Relaxed structures: P-6m2 WC(10-11) on Pnnm Zr2Se(010)

9 cells of WC(10-11) on 2 of Zr2Se(010), with [10-1-2] along [001]; the film is strained by −3.1% and −4.5% in the plane and +2.2% along its normal. The learned potential PET-MAD placed the film on the substrate, for up to three pairs of terminations. DFT then relaxed up to 6 Å on each side of the interface, with the rest of the substrate held and the rest of the film rigid, and the same atoms of each slab alone.

The interface (63 C, 24 Se, 63 W and 48 Zr atoms), relaxed in r2SCAN+rVV10:
198
Lattice="-7.2359 0 0 -3.618 -12.6612 0 0 0 43.2" pbc="T T F"
Se -7.241 -2.31 7.322
Se -3.623 -2.31 7.322
Zr -7.234 -12.373 8.129
Zr -3.616 -12.373 8.129
Se -7.234 -9.516 8.346
Se -3.616 -9.516 8.346
Zr -9.049 -7.406 8.444
Zr -5.431 -7.406 8.444
Zr -7.237 -4.774 8.497
Zr -3.619 -4.774 8.497
Zr -5.429 -1.906 9.351
Zr -1.811 -1.906 9.351
Zr -9.042 -10.776 10.041
Zr -5.424 -10.776 10.041
Zr -7.236 -7.918 10.848
Zr -3.618 -7.918 10.848
Zr -5.425 -5.312 10.897
Zr -1.807 -5.312 10.897
Se -7.236 -3.255 10.953
Se -3.618 -3.255 10.953
Zr -7.239 -0.419 11.438
Zr -3.621 -0.419 11.438
Se -7.234 -10.355 12.08
Se -3.616 -10.355 12.08
Se -9.045 -7.331 12.937
Se -5.427 -7.331 12.937
Zr -5.427 -2.54 12.88
Zr -1.809 -2.54 12.88
Zr -7.236 -5.343 13.562
Zr -3.618 -5.343 13.562
Zr -9.045 -11.673 13.668
Zr -5.427 -11.673 13.668
Zr -7.236 -8.87 14.35
Zr -3.618 -8.87 14.35
Se -7.236 -1 14.293
Se -3.618 -1 14.293
Se -5.427 -4.016 15.176
Se -1.809 -4.016 15.176
Zr -9.045 -6.744 15.824
Zr -5.427 -6.744 15.824
Zr -7.236 -11.602 16.299
Zr -3.618 -11.602 16.299
Se -9.045 -9.546 16.306
Se -5.427 -9.546 16.306
Zr -5.427 -1.552 16.359
Zr -1.809 -1.552 16.359
Zr -7.26 -4.414 17.166
Zr -3.611 -4.391 17.179
Zr -7.286 -8.183 17.925
Zr -3.627 -8.218 17.951
Zr -8.986 -11.1 18.759
Zr -5.341 -11.085 18.781
Se -5.461 -3.102 18.763
Se -1.773 -3.073 18.81
Zr -3.572 -1.019 18.899
Zr -7.156 -1.028 19.003
Zr -5.485 -5.912 19.128
Zr -1.885 -5.859 19.3
Se -5.543 -8.601 19.9
Se -9.078 -8.606 19.993
Zr -3.685 -3.511 20.741
Se -7.054 -11.727 20.815
Se -3.389 -11.7 20.893
Zr -7.305 -3.576 21.018
Zr -3.765 -7.426 21.599
Zr -7.465 -7.043 21.579
Se -5.443 -5.299 21.76
Zr -1.541 -0.854 21.903
Se -2.172 -5.225 22.021
Zr -5.096 -0.969 22.061
Zr -8.654 -10.137 22.239
Zr -5.1 -9.993 22.194
W -6.722 -8.012 24.049
W -3.053 -3.632 23.988
W -6.814 -2.311 24.012
C -8.332 -12.167 24.131
W -10.409 -12.098 24.075
W -3.017 -6.471 24.123
W -6.68 -5.094 24.05
W -6.702 -10.831 24.206
W -3.098 -9.288 24.177
C -4.636 -7.891 24.172
W -3.113 -0.905 24.174
C -4.733 -2.245 24.276
C -1.048 -0.883 24.332
C -4.646 -10.676 24.41
C -8.251 -9.386 24.412
C -8.173 -6.539 24.433
C -4.603 -5.063 24.461
C -8.269 -3.726 24.488
W -5.116 -3.671 25.948
W -5.134 -12.14 26.019
W -8.754 -10.745 25.999
W -5.12 -9.312 26.007
W -8.72 -7.921 26.003
W -5.104 -6.504 25.953
W -1.483 -5.099 25.998
W -1.514 -2.296 26.001
W -5.157 -0.882 25.956
C -10.305 -12.139 26.262
C -6.671 -10.726 26.35
C -6.657 -7.913 26.318
C -3.045 -6.515 26.328
C -6.644 -5.097 26.305
C -3.054 -3.693 26.314
C -6.684 -2.285 26.306
C -3.082 -0.878 26.335
C -3.048 -9.321 26.354
W -7.16 -12.14 27.929
W -3.535 -10.731 27.925
W -7.149 -9.318 27.927
W -3.53 -7.914 27.927
W -7.137 -6.505 27.915
W -3.526 -5.098 27.913
W -7.141 -3.691 27.913
W -3.54 -2.291 27.917
W -7.155 -0.886 27.912
C -5.082 -12.137 28.235
C -8.699 -10.728 28.232
C -5.074 -9.322 28.241
C -8.689 -7.912 28.234
C -5.072 -6.501 28.224
C -8.691 -5.099 28.235
C -5.078 -3.695 28.228
C -1.462 -2.288 28.234
C -5.087 -0.885 28.224
W -9.176 -12.135 29.834
W -5.558 -10.728 29.834
W -9.176 -9.321 29.834
W -5.558 -7.914 29.834
W -1.94 -6.508 29.834
W -5.558 -5.101 29.834
W -1.94 -3.694 29.834
W -5.558 -2.287 29.834
W -1.94 -0.88 29.834
C -7.104 -12.133 30.162
C -3.486 -10.726 30.162
C -7.104 -9.32 30.162
C -3.486 -7.913 30.162
C -7.104 -6.506 30.162
C -3.486 -5.099 30.162
C -7.104 -3.692 30.162
C -3.486 -2.286 30.162
C -7.104 -0.879 30.162
W -3.977 -12.135 31.765
W -7.595 -10.728 31.765
W -3.977 -9.321 31.765
W -7.595 -7.914 31.765
W -3.977 -6.508 31.765
W -7.595 -5.101 31.765
W -3.977 -3.694 31.765
W -7.595 -2.287 31.765
W -3.977 -0.88 31.765
C -9.143 -12.134 32.09
C -5.525 -10.727 32.09
C -9.143 -9.321 32.09
C -5.525 -7.914 32.09
C -1.907 -6.507 32.09
C -5.525 -5.1 32.09
C -1.907 -3.694 32.09
C -5.525 -2.287 32.09
C -1.907 -0.88 32.09
W -6.011 -12.134 33.703
W -9.629 -10.727 33.703
W -6.011 -9.32 33.703
W -2.393 -7.914 33.703
W -6.011 -6.507 33.703
W -2.393 -5.1 33.703
W -6.011 -3.693 33.703
W -2.393 -2.287 33.703
W -6.011 -0.88 33.703
C -3.945 -12.135 34.012
C -7.563 -10.728 34.012
C -3.945 -9.321 34.012
C -7.563 -7.914 34.012
C -3.945 -6.507 34.012
C -7.563 -5.101 34.012
C -3.945 -3.694 34.012
C -7.563 -2.287 34.012
C -3.945 -0.88 34.012
W -8.062 -12.133 35.606
W -4.444 -10.727 35.606
W -8.062 -9.32 35.606
W -4.444 -7.913 35.606
W -8.062 -6.506 35.606
W -4.444 -5.099 35.606
W -8.062 -3.693 35.606
W -4.444 -2.286 35.606
W -0.826 -0.879 35.606
C -5.959 -12.131 35.912
C -9.577 -10.725 35.912
C -5.959 -9.318 35.912
C -2.341 -7.911 35.912
C -5.959 -6.504 35.912
C -2.341 -5.097 35.912
C -5.959 -3.691 35.912
C -2.341 -2.284 35.912
C -5.959 -0.877 35.912

The strained slab of P-6m2 WC(10-11) alone (63 C and 63 W atoms), relaxed in r2SCAN+rVV10:
126
Lattice="-7.2359 0 0 -3.618 -12.6612 0 0 0 25.6" pbc="T T F"
W -10.329 -12.09 6.923
W -6.711 -10.684 6.923
W -3.093 -9.277 6.923
W -6.711 -7.87 6.923
W -3.093 -6.463 6.923
W -6.711 -5.056 6.923
W -3.093 -3.649 6.923
W -6.711 -2.243 6.923
W -3.093 -0.836 6.923
C -8.269 -12.087 7.188
C -4.651 -10.681 7.188
C -8.269 -9.274 7.188
C -4.651 -7.867 7.188
C -8.269 -6.46 7.188
C -4.651 -5.053 7.188
C -8.269 -3.647 7.188
C -4.651 -2.24 7.188
C -1.033 -0.833 7.188
W -5.123 -12.09 8.793
W -8.741 -10.683 8.793
W -5.123 -9.276 8.793
W -8.741 -7.869 8.793
W -5.123 -6.462 8.793
W -1.505 -5.056 8.793
W -5.122 -3.649 8.793
W -1.505 -2.242 8.793
W -5.122 -0.835 8.793
C -10.291 -12.089 9.076
C -6.673 -10.682 9.076
C -3.055 -9.275 9.076
C -6.673 -7.869 9.076
C -3.055 -6.462 9.076
C -6.673 -5.055 9.076
C -3.055 -3.648 9.076
C -6.673 -2.241 9.076
C -3.055 -0.835 9.076
W -7.155 -12.088 10.702
W -3.537 -10.682 10.702
W -7.155 -9.275 10.702
W -3.537 -7.868 10.702
W -7.155 -6.461 10.702
W -3.537 -5.054 10.702
W -7.155 -3.648 10.702
W -3.537 -2.241 10.702
W -7.155 -0.834 10.702
C -5.081 -12.089 11.015
C -8.699 -10.682 11.015
C -5.081 -9.275 11.015
C -8.699 -7.868 11.015
C -5.081 -6.462 11.015
C -1.463 -5.055 11.015
C -5.081 -3.648 11.015
C -1.464 -2.241 11.015
C -5.081 -0.834 11.015
W -9.185 -12.089 12.615
W -5.567 -10.682 12.615
W -9.185 -9.276 12.615
W -5.567 -7.869 12.615
W -1.949 -6.462 12.615
W -5.567 -5.055 12.615
W -1.949 -3.648 12.615
W -5.567 -2.242 12.615
W -1.949 -0.835 12.615
C -7.113 -12.088 12.944
C -3.495 -10.681 12.944
C -7.113 -9.274 12.944
C -3.495 -7.867 12.944
C -7.113 -6.46 12.944
C -3.495 -5.054 12.944
C -7.113 -3.647 12.944
C -3.495 -2.24 12.944
C -7.113 -0.833 12.944
W -3.986 -12.089 14.546
W -7.604 -10.682 14.546
W -3.986 -9.276 14.546
W -7.604 -7.869 14.546
W -3.986 -6.462 14.546
W -7.604 -5.055 14.546
W -3.986 -3.648 14.546
W -7.604 -2.242 14.546
W -3.986 -0.835 14.546
C -9.151 -12.089 14.871
C -5.533 -10.682 14.871
C -9.151 -9.275 14.871
C -5.533 -7.868 14.871
C -1.915 -6.462 14.871
C -5.533 -5.055 14.871
C -1.915 -3.648 14.871
C -5.533 -2.241 14.871
C -1.915 -0.834 14.871
W -6.02 -12.089 16.484
W -9.638 -10.682 16.484
W -6.02 -9.275 16.484
W -2.402 -7.868 16.484
W -6.02 -6.461 16.484
W -2.402 -5.055 16.484
W -6.02 -3.648 16.484
W -2.402 -2.241 16.484
W -6.02 -0.834 16.484
C -3.954 -12.089 16.794
C -7.572 -10.682 16.794
C -3.954 -9.275 16.794
C -7.571 -7.869 16.794
C -3.954 -6.462 16.794
C -7.572 -5.055 16.794
C -3.954 -3.648 16.794
C -7.572 -2.241 16.794
C -3.954 -0.835 16.794
W -8.07 -12.088 18.388
W -4.452 -10.681 18.388
W -8.07 -9.274 18.388
W -4.452 -7.868 18.388
W -8.07 -6.461 18.388
W -4.452 -5.054 18.388
W -8.07 -3.647 18.388
W -4.452 -2.24 18.388
W -0.834 -0.834 18.388
C -5.968 -12.086 18.694
C -9.586 -10.679 18.694
C -5.968 -9.272 18.694
C -2.35 -7.865 18.694
C -5.968 -6.459 18.694
C -2.35 -5.052 18.694
C -5.968 -3.645 18.694
C -2.35 -2.238 18.694
C -5.968 -0.832 18.694

The interface (63 C, 24 Se, 63 W and 48 Zr atoms), relaxed in r2SCAN+rVV10:
198
Lattice="-7.2359 0 0 -3.618 -12.6612 0 0 0 43.2" pbc="T T F"
Se -9.045 -7.13 7.424
Se -5.427 -7.13 7.424
Zr -5.427 -2.557 7.598
Zr -1.809 -2.557 7.598
Zr -7.235 -5.189 8.142
Zr -3.617 -5.189 8.142
Zr -9.045 -11.351 8.502
Zr -5.427 -11.351 8.502
Se -7.237 -0.778 8.669
Se -3.619 -0.778 8.669
Zr -7.237 -8.716 8.784
Zr -3.619 -8.716 8.784
Se -5.427 -3.965 9.759
Se -1.809 -3.965 9.759
Zr -9.043 -6.696 10.328
Zr -5.425 -6.696 10.328
Se -9.045 -9.516 10.696
Se -5.427 -9.516 10.696
Zr -7.236 -11.546 10.846
Zr -3.618 -11.546 10.846
Zr -5.427 -1.498 10.834
Zr -1.809 -1.498 10.834
Zr -7.237 -4.459 11.733
Zr -3.619 -4.459 11.733
Zr -7.236 -8.221 12.427
Zr -3.618 -8.221 12.427
Zr -9.045 -11.109 13.265
Zr -5.427 -11.109 13.265
Se -5.427 -3.115 13.318
Se -1.809 -3.115 13.318
Zr -7.236 -1.059 13.325
Zr -3.618 -1.059 13.325
Zr -5.427 -5.917 13.8
Zr -1.809 -5.917 13.8
Se -9.045 -8.645 14.448
Se -5.427 -8.645 14.448
Se -7.236 -11.661 15.331
Se -3.618 -11.661 15.331
Zr -7.236 -3.791 15.274
Zr -3.618 -3.791 15.274
Zr -5.427 -0.988 15.957
Zr -1.809 -0.988 15.957
Zr -7.236 -7.318 16.062
Zr -3.618 -7.318 16.062
Zr -9.045 -10.121 16.744
Zr -5.427 -10.121 16.744
Se -5.427 -5.33 16.687
Se -1.809 -5.33 16.687
Se -7.2 -2.316 17.556
Se -3.631 -2.327 17.565
Zr -7.242 -12.245 18.18
Zr -3.581 -12.192 18.203
Se -3.656 -9.236 18.514
Se -7.19 -9.319 18.566
Zr -9.008 -7.269 18.78
Zr -5.473 -7.26 18.774
Zr -3.648 -4.752 18.813
Zr -7.231 -4.723 18.874
Zr -1.756 -1.89 19.47
Zr -5.449 -1.911 19.59
Zr -9.07 -10.47 20.015
Zr -5.405 -10.782 20.113
Zr -3.58 -7.605 21.127
Se -3.716 -3.189 21.152
Zr -7.181 -8.161 21.277
Se -7.379 -2.708 21.565
Zr -5.742 -5.161 21.728
Zr -1.948 -5.229 21.752
Se -7.361 -11.079 21.926
Se -3.674 -10.084 21.935
Zr -2.595 -0.879 22.079
Zr -6.258 -0.033 22.074
W -4.224 -8.427 23.943
W -7.844 -7.013 23.912
W -4.151 -5.675 23.938
W -4.192 -2.785 23.899
W -7.817 -9.738 24.017
W -7.79 -4.136 23.964
W -0.545 -1.384 24.038
W -7.8 -12.578 24.073
W -4.232 -11.271 24.058
C -5.719 -4.256 24.122
C -2.103 -5.56 24.186
C -2.159 -2.74 24.242
C -5.702 -1.331 24.203
C -9.385 -11.241 24.284
C -5.764 -9.813 24.347
C -9.4 -8.39 24.341
C -5.786 -7.015 24.253
C -2.108 -0.006 24.298
W -6.218 -5.595 25.832
W -2.602 -4.182 25.836
W -6.21 -2.783 25.843
W -9.84 -12.631 25.898
W -6.228 -11.22 25.911
W -9.845 -9.806 25.883
W -6.222 -8.397 25.881
W -2.603 -6.996 25.866
W -2.606 -1.384 25.882
C -4.155 -2.785 26.145
C -7.774 -12.638 26.24
C -4.156 -11.221 26.222
C -7.777 -9.805 26.22
C -4.156 -8.398 26.218
C -7.773 -6.986 26.194
C -4.156 -5.588 26.181
C -7.765 -4.186 26.174
C -0.526 -1.379 26.217
W -4.633 -12.63 27.815
W -8.251 -11.219 27.817
W -4.631 -9.805 27.813
W -8.252 -8.399 27.807
W -4.63 -6.991 27.8
W -8.248 -5.589 27.789
W -4.633 -4.186 27.782
W -1.011 -2.785 27.794
W -4.633 -1.381 27.804
C -9.794 -12.631 28.127
C -6.177 -11.218 28.126
C -9.796 -9.806 28.121
C -6.179 -8.4 28.12
C -2.559 -6.993 28.113
C -6.178 -5.587 28.108
C -2.562 -4.184 28.102
C -6.178 -2.784 28.104
C -2.559 -1.379 28.119
W -6.661 -12.626 29.717
W -10.279 -11.219 29.717
W -6.661 -9.812 29.717
W -3.043 -8.405 29.717
W -6.661 -6.998 29.717
W -3.043 -5.592 29.717
W -6.661 -4.185 29.717
W -3.043 -2.778 29.717
W -6.661 -1.371 29.717
C -4.589 -12.624 30.045
C -8.207 -11.217 30.045
C -4.589 -9.81 30.045
C -8.207 -8.404 30.045
C -4.589 -6.997 30.045
C -8.207 -5.59 30.045
C -4.589 -4.183 30.045
C -0.971 -2.777 30.045
C -4.589 -1.37 30.045
W -8.698 -12.626 31.648
W -5.08 -11.219 31.648
W -8.698 -9.812 31.648
W -5.08 -8.405 31.648
W -8.698 -6.998 31.648
W -5.08 -5.592 31.648
W -1.462 -4.185 31.648
W -5.08 -2.778 31.648
W -1.462 -1.371 31.648
C -6.627 -12.625 31.973
C -10.245 -11.218 31.973
C -6.627 -9.812 31.973
C -3.01 -8.405 31.973
C -6.627 -6.998 31.973
C -3.01 -5.591 31.973
C -6.627 -4.184 31.973
C -3.01 -2.778 31.973
C -6.627 -1.371 31.973
W -10.732 -12.625 33.586
W -7.114 -11.218 33.586
W -3.496 -9.811 33.586
W -7.114 -8.405 33.586
W -3.496 -6.998 33.586
W -7.114 -5.591 33.586
W -3.496 -4.184 33.586
W -7.114 -2.777 33.586
W -3.496 -1.371 33.586
C -8.666 -12.625 33.896
C -5.048 -11.219 33.896
C -8.666 -9.812 33.896
C -5.048 -8.405 33.896
C -8.666 -6.998 33.896
C -5.048 -5.591 33.896
C -1.43 -4.185 33.896
C -5.048 -2.778 33.896
C -1.43 -1.371 33.896
W -5.547 -12.624 35.49
W -9.165 -11.218 35.49
W -5.547 -9.811 35.49
W -9.165 -8.404 35.49
W -5.547 -6.997 35.49
W -1.929 -5.59 35.49
W -5.547 -4.184 35.49
W -1.929 -2.777 35.49
W -5.547 -1.37 35.49
C -10.68 -12.622 35.795
C -7.062 -11.215 35.795
C -3.444 -9.809 35.795
C -7.062 -8.402 35.795
C -3.444 -6.995 35.795
C -7.062 -5.588 35.795
C -3.444 -4.182 35.795
C -7.062 -2.775 35.795
C -3.444 -1.368 35.795

The interface (63 C, 24 Se, 63 W and 48 Zr atoms), relaxed in r2SCAN+rVV10:
198
Lattice="-7.2359 0 0 -3.618 -12.6612 0 0 0 43.2" pbc="T T F"
Se -9.046 -7.37 6.559
Se -5.428 -7.37 6.559
Zr -7.237 -5.555 7.433
Zr -3.619 -5.555 7.433
Zr -7.238 -8.726 8.04
Zr -3.62 -8.726 8.04
Se -5.429 -3.896 8.582
Se -1.812 -3.896 8.582
Zr -9.045 -6.707 9.464
Zr -5.427 -6.707 9.464
Zr -7.241 -11.673 9.854
Zr -3.623 -11.673 9.854
Se -9.047 -9.58 9.877
Se -5.429 -9.58 9.877
Zr -5.429 -1.54 9.961
Zr -1.811 -1.54 9.961
Zr -7.237 -4.418 10.685
Zr -3.619 -4.418 10.685
Zr -7.238 -8.207 11.5
Zr -3.62 -8.207 11.5
Zr -9.044 -11.111 12.323
Zr -5.426 -11.111 12.323
Zr -7.234 -1.036 12.339
Zr -3.616 -1.036 12.339
Se -5.426 -3.103 12.361
Se -1.808 -3.103 12.361
Zr -5.427 -5.917 12.843
Zr -1.809 -5.917 12.843
Se -9.045 -8.645 13.491
Se -5.427 -8.645 13.491
Zr -7.236 -3.791 14.317
Zr -3.618 -3.791 14.317
Se -7.236 -11.661 14.373
Se -3.618 -11.661 14.373
Zr -5.427 -0.988 14.999
Zr -1.809 -0.988 14.999
Zr -7.236 -7.318 15.104
Zr -3.618 -7.318 15.104
Se -5.427 -5.33 15.73
Se -1.809 -5.33 15.73
Zr -9.045 -10.121 15.787
Zr -5.427 -10.121 15.787
Se -7.236 -2.314 16.613
Se -3.618 -2.314 16.613
Zr -7.236 -12.248 17.261
Zr -3.618 -12.248 17.261
Se -3.62 -9.392 17.713
Se -7.201 -9.327 17.67
Zr -3.659 -4.794 17.849
Zr -9.068 -7.321 17.855
Zr -5.426 -7.312 17.9
Zr -7.257 -4.781 17.87
Zr -1.826 -1.974 18.568
Zr -5.468 -1.912 18.569
Zr -8.892 -10.735 19.153
Zr -5.457 -10.642 19.381
Se -3.682 -3.234 20.17
Zr -7.264 -7.986 20.33
Se -7.313 -3.236 20.311
Zr -3.663 -7.872 20.416
Zr -1.933 -5.327 20.563
Zr -0.201 -0.403 20.625
Zr -3.522 -0.331 20.558
Zr -5.558 -5.328 20.769
Se -3.198 -10.438 21.096
Se -5.463 -0.781 22.369
Se -5.621 -7.66 22.476
Se -2.048 -0.866 22.689
Zr -8.204 -10.825 22.76
Zr -4.163 -3.179 22.857
Zr -4.697 -10.508 23.111
Zr -7.99 -3.483 23.055
W -6.238 -6.274 24.746
W -6.353 -9.088 24.842
W -2.614 -7.749 24.799
W -2.648 -4.966 24.808
W -6.173 -0.647 24.794
W -6.282 -11.997 24.884
W -9.845 -10.502 24.945
W -6.169 -3.54 24.945
W -2.595 -2.092 24.923
C -7.813 -4.869 25.03
C -4.168 -11.901 25.079
C -7.787 -10.56 25.138
C -4.234 -9.156 25.071
C -4.108 -3.515 25.149
C -7.718 -2.126 25.092
C -7.829 -7.67 25.158
C -4.197 -6.346 25.156
C -4.179 -0.708 25.276
W -4.671 -10.532 26.733
W -4.669 -7.734 26.7
W -8.268 -6.301 26.709
W -1.014 -3.506 26.742
W -1.006 -0.682 26.724
W -8.271 -11.946 26.783
W -8.281 -9.115 26.764
W -4.637 -4.936 26.75
W -4.632 -2.095 26.781
C -6.217 -9.136 27.048
C -2.59 -7.712 27.015
C -6.202 -6.321 27.025
C -6.192 -11.945 27.082
C -9.836 -10.531 27.11
C -2.574 -4.905 27.051
C -6.186 -3.508 27.105
C -2.551 -2.098 27.099
C -6.195 -0.692 27.08
W -10.298 -11.941 28.683
W -6.678 -10.532 28.677
W -3.068 -9.124 28.671
W -6.679 -7.721 28.66
W -3.058 -6.318 28.659
W -6.675 -4.916 28.669
W -3.05 -3.508 28.676
W -6.672 -2.097 28.683
W -3.046 -0.687 28.684
C -8.22 -11.944 28.997
C -4.607 -10.534 28.988
C -8.227 -9.121 28.986
C -4.611 -7.72 28.972
C -8.226 -6.318 28.974
C -4.6 -4.918 28.987
C -8.215 -3.506 28.991
C -4.596 -2.095 28.997
C -0.981 -0.688 28.985
W -5.085 -11.944 30.587
W -8.703 -10.537 30.587
W -5.085 -9.13 30.587
W -8.703 -7.723 30.587
W -5.085 -6.316 30.587
W -1.467 -4.91 30.587
W -5.085 -3.503 30.587
W -1.467 -2.096 30.587
W -5.085 -0.689 30.587
C -10.249 -11.942 30.916
C -6.631 -10.535 30.916
C -3.013 -9.129 30.916
C -6.631 -7.722 30.916
C -3.013 -6.315 30.916
C -6.631 -4.908 30.916
C -3.013 -3.501 30.916
C -6.631 -2.094 30.916
C -3.013 -0.688 30.916
W -7.122 -11.944 32.519
W -3.504 -10.537 32.519
W -7.122 -9.13 32.519
W -3.504 -7.723 32.519
W -7.122 -6.316 32.519
W -3.504 -4.91 32.519
W -7.122 -3.503 32.519
W -3.504 -2.096 32.519
W -7.122 -0.689 32.519
C -5.051 -11.943 32.843
C -8.669 -10.536 32.843
C -5.051 -9.13 32.843
C -8.669 -7.723 32.843
C -5.051 -6.316 32.843
C -1.433 -4.909 32.843
C -5.051 -3.502 32.843
C -1.433 -2.096 32.843
C -5.051 -0.689 32.843
W -9.156 -11.943 34.456
W -5.538 -10.536 34.456
W -9.156 -9.129 34.456
W -5.538 -7.723 34.456
W -1.92 -6.316 34.456
W -5.538 -4.909 34.456
W -1.92 -3.502 34.456
W -5.538 -2.095 34.456
W -1.92 -0.689 34.456
C -7.09 -11.944 34.766
C -3.471 -10.537 34.766
C -7.09 -9.13 34.766
C -3.471 -7.723 34.766
C -7.09 -6.316 34.766
C -3.471 -4.909 34.766
C -7.09 -3.503 34.766
C -3.471 -2.096 34.766
C -7.09 -0.689 34.766
W -3.97 -11.942 36.36
W -7.588 -10.536 36.36
W -3.97 -9.129 36.36
W -7.588 -7.722 36.36
W -3.97 -6.315 36.36
W -7.588 -4.908 36.36
W -3.97 -3.502 36.36
W -7.588 -2.095 36.36
W -3.971 -0.688 36.36
C -9.104 -11.94 36.666
C -5.486 -10.534 36.666
C -9.104 -9.127 36.666
C -5.486 -7.72 36.666
C -1.868 -6.313 36.666
C -5.486 -4.906 36.666
C -1.868 -3.5 36.666
C -5.486 -2.093 36.666
C -1.868 -0.686 36.666
